Relaxed structures from a DFT study of Rh(CH3CH(CH2)CH3)F adsorbed on Al/Rh-terminated RhAl(110)

They can include metastable forms and reference structures, such as a clean host or a free molecule. Learned potentials proposed many of the starting structures, and made any amorphous part.

A slab (Al32C4FH9Rh33), relaxed in rev-vdW-DF2 with the first 32 atoms held:
79
Lattice="10.3569 0 0 -3.4523 9.7646 0 0 0 25" pbc="T T F"
Rh 0.863 1.221 6
Al 3.452 1.221 6
Rh 6.042 1.221 6
Al 8.631 1.221 6
Al 0 3.662 6
Rh 2.589 3.662 6
Al 5.178 3.662 6
Rh 7.768 3.662 6
Rh -0.863 6.103 6
Al 1.726 6.103 6
Rh 4.315 6.103 6
Al 6.905 6.103 6
Al -1.726 8.544 6
Rh 0.863 8.544 6
Al 3.452 8.544 6
Rh 6.042 8.544 6
Al 0 0 8.114
Rh 2.589 0 8.114
Al 5.178 0 8.114
Rh 7.768 0 8.114
Rh -0.863 2.441 8.114
Al 1.726 2.441 8.114
Rh 4.315 2.441 8.114
Al 6.905 2.441 8.114
Al -1.726 4.882 8.114
Rh 0.863 4.882 8.114
Al 3.452 4.882 8.114
Rh 6.042 4.882 8.114
Rh -2.589 7.324 8.114
Al 0 7.324 8.114
Rh 2.589 7.324 8.114
Al 5.179 7.324 8.114
Rh 0.865 1.224 10.199
Rh 6.045 1.219 10.178
Rh 7.786 3.647 10.194
Rh 2.584 3.659 10.219
Al 5.188 3.662 10.226
Rh -0.873 6.108 10.184
Al 1.724 6.113 10.226
Rh 4.315 6.101 10.167
Al 6.907 6.088 10.235
Al 3.443 8.545 10.23
Rh 6.052 8.54 10.204
Rh 0.848 8.559 10.194
Al 3.446 1.22 10.261
Al 8.637 1.221 10.255
Al -0.001 3.65 10.266
Al -1.723 8.553 10.258
Rh 4.38 2.451 12.227
Rh 0.847 4.947 12.224
Rh 6.045 4.871 12.237
Rh 2.586 7.329 12.239
Rh 4.272 9.747 12.233
Rh 9.476 2.424 12.301
Rh 7.78 7.271 12.26
Rh -0.86 9.756 12.29
Al 8.629 4.839 12.429
Al 3.482 4.923 12.395
Al 5.147 7.286 12.359
Al 0.014 7.351 12.418
Al 6.859 9.707 12.394
Al 1.709 9.76 12.442
Al 6.927 2.441 12.45
Al 1.791 2.521 12.485
F 1.97 2.878 14.246
Rh 0.738 1.091 14.283
H 7.522 7.5 14.299
H 5.541 9.06 14.601
C 6.548 9.298 14.999
C 7.326 8.021 15.296
H -1.074 8.987 15.279
H 5.556 6.783 15.633
H 9.812 0.103 15.947
C -1.664 8.303 15.917
H -1.08 7.378 16.044
C 6.505 7.037 16.13
H 7.062 6.102 16.295
H -1.782 8.77 16.909
H 6.268 7.474 17.114

A slab (Al32C4FH9Rh33), relaxed in rev-vdW-DF2 with the first 32 atoms held:
79
Lattice="10.3569 0 0 -3.4523 9.7646 0 0 0 25" pbc="T T F"
Rh 0.863 1.221 6
Al 3.452 1.221 6
Rh 6.042 1.221 6
Al 8.631 1.221 6
Al 0 3.662 6
Rh 2.589 3.662 6
Al 5.178 3.662 6
Rh 7.768 3.662 6
Rh -0.863 6.103 6
Al 1.726 6.103 6
Rh 4.315 6.103 6
Al 6.905 6.103 6
Al -1.726 8.544 6
Rh 0.863 8.544 6
Al 3.452 8.544 6
Rh 6.042 8.544 6
Al 0 0 8.114
Rh 2.589 0 8.114
Al 5.178 0 8.114
Rh 7.768 0 8.114
Rh -0.863 2.441 8.114
Al 1.726 2.441 8.114
Rh 4.315 2.441 8.114
Al 6.905 2.441 8.114
Al -1.726 4.882 8.114
Rh 0.863 4.882 8.114
Al 3.452 4.882 8.114
Rh 6.042 4.882 8.114
Rh -2.589 7.324 8.114
Al 0 7.324 8.114
Rh 2.589 7.324 8.114
Al 5.179 7.324 8.114
Rh 0.866 1.22 10.179
Al 3.451 1.233 10.233
Rh 6.042 1.22 10.172
Al 8.63 1.209 10.228
Rh 2.573 3.674 10.194
Al 5.168 3.659 10.228
Rh 7.774 3.665 10.219
Rh -0.869 6.102 10.195
Rh 4.313 6.103 10.179
Rh 0.859 8.547 10.197
Al 3.461 8.541 10.236
Rh 6.058 8.53 10.195
Al 0.001 3.675 10.263
Al 1.723 6.104 10.253
Al 6.91 6.102 10.264
Al -1.725 8.535 10.256
Rh 2.583 0.056 12.239
Rh 4.308 2.446 12.242
Rh 9.515 2.374 12.224
Rh 5.984 4.864 12.228
Rh 2.629 7.336 12.243
Rh 4.32 9.755 12.242
Rh 0.862 4.915 12.285
Rh -2.594 7.334 12.293
Al 5.209 0.028 12.393
Al 6.871 2.399 12.394
Al 1.731 2.487 12.432
Al 5.192 7.322 12.438
Al 0.06 7.396 12.388
Al 6.9 9.739 12.413
Al 8.567 4.803 12.51
Al 3.424 4.88 12.452
F 8.529 4.364 14.259
Rh -0.738 6.272 14.299
H -0.21 9.005 14.52
C -0.076 8.041 15.052
H -2.554 9.216 15.283
H 0.975 7.952 15.373
H -1.8 6.914 15.76
C -1.123 7.797 16.116
C -2.126 8.946 16.26
H 1.836 0.067 16.668
H -2.95 8.675 16.936
H 0.151 6.504 17.333
C -0.539 7.351 17.458
H 0.024 8.182 17.911
H -1.332 7.051 18.158

A slab (Al32C4FH9Rh33), relaxed in rev-vdW-DF2 with the first 32 atoms held:
79
Lattice="10.3569 0 0 -3.4523 9.7646 0 0 0 25" pbc="T T F"
Rh 0.863 1.221 6
Al 3.452 1.221 6
Rh 6.042 1.221 6
Al 8.631 1.221 6
Al 0 3.662 6
Rh 2.589 3.662 6
Al 5.178 3.662 6
Rh 7.768 3.662 6
Rh -0.863 6.103 6
Al 1.726 6.103 6
Rh 4.315 6.103 6
Al 6.905 6.103 6
Al -1.726 8.544 6
Rh 0.863 8.544 6
Al 3.452 8.544 6
Rh 6.042 8.544 6
Al 0 0 8.114
Rh 2.589 0 8.114
Al 5.178 0 8.114
Rh 7.768 0 8.114
Rh -0.863 2.441 8.114
Al 1.726 2.441 8.114
Rh 4.315 2.441 8.114
Al 6.905 2.441 8.114
Al -1.726 4.882 8.114
Rh 0.863 4.882 8.114
Al 3.452 4.882 8.114
Rh 6.042 4.882 8.114
Rh -2.589 7.324 8.114
Al 0 7.324 8.114
Rh 2.589 7.324 8.114
Al 5.179 7.324 8.114
Rh 0.86 1.227 10.237
Al 3.442 1.224 10.238
Rh 6.062 1.208 10.2
Al 0.003 3.659 10.237
Rh 2.582 3.658 10.197
Al 5.173 3.666 10.237
Rh 7.765 3.673 10.16
Rh -0.855 6.104 10.174
Al 1.731 6.098 10.237
Rh 4.305 6.11 10.177
Al 6.898 6.094 10.225
Al -1.723 8.541 10.233
Rh 0.878 8.534 10.173
Rh 6.02 8.56 10.218
Al 8.63 1.228 10.267
Al 3.461 8.557 10.271
Rh 4.303 2.443 12.235
Rh 0.86 4.878 12.232
Rh 6.019 4.892 12.245
Rh 7.777 7.26 12.224
Rh -0.809 9.724 12.226
Rh 9.383 2.514 12.261
Rh 2.596 7.321 12.253
Al 5.179 0.008 12.365
Rh 7.777 0.057 12.397
Al 6.856 2.506 12.433
Al 3.443 4.872 12.431
Al 8.603 4.87 12.444
Al 0.004 7.297 12.411
Al 5.181 7.293 12.385
Al -3.362 9.651 12.395
Al 1.716 2.424 12.704
H 3.805 9.547 14.246
Rh 9.82 1.089 14.302
F 1.438 2.195 14.436
C 8.132 0.146 14.901
H 5.498 7.929 15.041
H 7.647 0.928 15.524
C 5.126 8.707 15.738
H 3.15 7.787 15.857
H -3.196 9.485 16.07
C 3.96 8.11 16.529
C 6.294 9.103 16.651
H 4.289 7.232 17.107
H 6.666 8.236 17.219
H 3.546 8.848 17.235
H 9.442 0.115 17.369

A slab (Al32C4FH9Rh33), relaxed in rev-vdW-DF2 with the first 32 atoms held:
79
Lattice="10.3569 0 0 -3.4523 9.7646 0 0 0 25" pbc="T T F"
Rh 0.863 1.221 6
Al 3.452 1.221 6
Rh 6.042 1.221 6
Al 8.631 1.221 6
Al 0 3.662 6
Rh 2.589 3.662 6
Al 5.178 3.662 6
Rh 7.768 3.662 6
Rh -0.863 6.103 6
Al 1.726 6.103 6
Rh 4.315 6.103 6
Al 6.905 6.103 6
Al -1.726 8.544 6
Rh 0.863 8.544 6
Al 3.452 8.544 6
Rh 6.042 8.544 6
Al 0 0 8.114
Rh 2.589 0 8.114
Al 5.178 0 8.114
Rh 7.768 0 8.114
Rh -0.863 2.441 8.114
Al 1.726 2.441 8.114
Rh 4.315 2.441 8.114
Al 6.905 2.441 8.114
Al -1.726 4.882 8.114
Rh 0.863 4.882 8.114
Al 3.452 4.882 8.114
Rh 6.042 4.882 8.114
Rh -2.589 7.324 8.114
Al 0 7.324 8.114
Rh 2.589 7.324 8.114
Al 5.179 7.324 8.114
Rh 0.871 1.213 10.184
Rh 6.043 1.224 10.199
Al 0.01 3.664 10.226
Rh 2.608 3.653 10.194
Rh 7.767 3.656 10.219
Rh -0.864 6.102 10.167
Al 1.73 6.095 10.23
Rh 4.313 6.106 10.178
Al 6.901 6.112 10.226
Al -1.741 8.542 10.235
Rh 0.855 8.553 10.204
Rh 6.022 8.557 10.194
Al 3.46 1.226 10.257
Al 8.62 1.215 10.266
Al 5.18 3.656 10.261
Al 3.451 8.551 10.255
Rh -0.797 2.448 12.224
Rh 0.87 4.882 12.239
Rh 6.029 4.947 12.227
Rh 2.587 7.278 12.233
Rh 7.756 7.324 12.237
Rh 4.306 2.442 12.29
Rh 4.305 9.742 12.301
Rh -0.917 9.759 12.26
Al 1.747 2.464 12.416
Al -1.698 4.924 12.395
Al 3.454 4.865 12.441
Al -0.026 7.283 12.36
Al 1.686 9.702 12.395
Al 6.864 9.749 12.43
Al 6.958 2.529 12.486
Al 5.171 7.345 12.45
F 7.235 2.818 14.246
Rh 5.962 1.06 14.283
H -0.618 9.608 14.303
H 1.502 8.247 14.605
C 1.399 9.278 15.001
H 3.67 2.001 15.265
C -0.06 9.6 15.299
H -0.656 7.528 15.653
C 3.216 1.225 15.909
H 2.001 9.29 15.947
H 2.151 1.478 16.039
C -0.722 8.511 16.143
H -1.787 8.736 16.31
H 3.699 1.272 16.9
H -0.229 8.435 17.127

A slab (Al32C4FH9Rh33), relaxed in rev-vdW-DF2 with the first 32 atoms held:
79
Lattice="10.3569 0 0 -3.4523 9.7646 0 0 0 25" pbc="T T F"
Rh 0.863 1.221 6
Al 3.452 1.221 6
Rh 6.042 1.221 6
Al 8.631 1.221 6
Al 0 3.662 6
Rh 2.589 3.662 6
Al 5.178 3.662 6
Rh 7.768 3.662 6
Rh -0.863 6.103 6
Al 1.726 6.103 6
Rh 4.315 6.103 6
Al 6.905 6.103 6
Al -1.726 8.544 6
Rh 0.863 8.544 6
Al 3.452 8.544 6
Rh 6.042 8.544 6
Al 0 0 8.114
Rh 2.589 0 8.114
Al 5.178 0 8.114
Rh 7.768 0 8.114
Rh -0.863 2.441 8.114
Al 1.726 2.441 8.114
Rh 4.315 2.441 8.114
Al 6.905 2.441 8.114
Al -1.726 4.882 8.114
Rh 0.863 4.882 8.114
Al 3.452 4.882 8.114
Rh 6.042 4.882 8.114
Rh -2.589 7.324 8.114
Al 0 7.324 8.114
Rh 2.589 7.324 8.114
Al 5.179 7.324 8.114
Rh 0.865 1.224 10.199
Rh 6.045 1.219 10.178
Rh 7.786 3.647 10.194
Rh 2.584 3.659 10.219
Al 5.188 3.662 10.226
Rh -0.873 6.108 10.184
Al 1.724 6.113 10.226
Rh 4.315 6.102 10.167
Al 6.907 6.089 10.235
Al 3.443 8.545 10.23
Rh 6.052 8.54 10.204
Rh 0.848 8.559 10.194
Al 3.447 1.221 10.261
Al 8.637 1.221 10.255
Al -0.002 3.65 10.266
Al -1.723 8.553 10.258
Rh 4.381 2.451 12.227
Rh 0.847 4.948 12.224
Rh 6.046 4.872 12.237
Rh 2.586 7.33 12.239
Rh 4.273 9.748 12.233
Rh 9.476 2.424 12.301
Rh 7.78 7.271 12.26
Rh -0.859 9.756 12.29
Al 8.629 4.84 12.43
Al 3.482 4.923 12.395
Al 5.148 7.286 12.36
Al 0.014 7.35 12.417
Al 6.859 9.707 12.394
Al 1.709 9.761 12.441
Al 6.927 2.442 12.45
Al 1.791 2.521 12.485
F 1.973 2.877 14.245
Rh 0.738 1.091 14.282
H 7.531 7.505 14.309
H 5.542 9.054 14.598
C 6.547 9.3 14.999
C 7.332 8.03 15.303
H -1.072 9.003 15.277
H 5.572 6.779 15.646
H 9.803 0.109 15.943
C -1.659 8.325 15.922
C 6.517 7.047 16.144
H -1.071 7.403 16.059
H 7.081 6.119 16.322
H -1.78 8.801 16.909
H 6.271 7.492 17.122
